Computed properties of Rb4Cd2CS2 (P4/mmm)

Rb4Cd2CS2 was derived from Na4Mg2CS2 (P4/mmm; itself a randomly generated crystal) by replacing Mg by Cd, then replacing Na by Rb.

The DFT code relaxed the cell in PBE, with the DFT code's soft PAW datasets, plane waves to 420 eV, Gaussian smearing of 0.1 eV. A copy was also relaxed with the machine-learned potential PET-MAD-S 1.6 and r2SCAN.

Computing times, on virtual CPUs of a shared Intel Xeon (Granite Rapids) server
Method | k-points | One run
PBE | 6×6×4 | 72 s on 1 CPU
r2SCAN | 6×6×4 | 60 s on 1 CPU
PET-MAD-S 1.6 | n/a | 1 s on 1 CPU
One run is the wall time to compute the 9-atom cell from scratch, at fixed geometry with those k-points, plus any analysis of its bands, orbitals and charges, which differs between methods.

A machine-learned potential finds that this structure, once disturbed, distorts and gains at least 253 meV per atom. The density of states is a broadened average over interpolated bands, and can be 20% or more from the value at the Fermi level itself. The formation energy's elemental references include diamond-cubic C and the S8 molecule.

data_Rb4Cd2CS2
_symmetry_space_group_name_H-M 'P4/mmm'
_symmetry_Int_Tables_number 123
_cell_length_a 5.142
_cell_length_b 5.142
_cell_length_c 10.708
_cell_angle_alpha 90
_cell_angle_beta 90
_cell_angle_gamma 90
loop_
_atom_site_label
_atom_site_fract_x
_atom_site_fract_y
_atom_site_fract_z
C1 0.5 0.5 0
Rb1 0.5 0.5 0.3179
Rb2 0 0 0.3206
Cd1 0 0.5 0
S1 0 0.5 0.5

Formation energy (eV/atom): PBE gives 0.067, PET-MAD-S 1.6 gives −0.032, r2SCAN gives −0.030
Volume per atom (Å³): PBE gives 31.45, PET-MAD-S 1.6 gives 30.06, r2SCAN gives 29.97
Density of states at E_F (states/eV per atom): PBE gives 0.67, r2SCAN gives 0.58

It has no band gap in PBE, and the states at the Fermi level are mainly S p.

At 0 K, PET-MAD-S 1.6 finds it unstable against strain. In PBE it is unstable against its elements.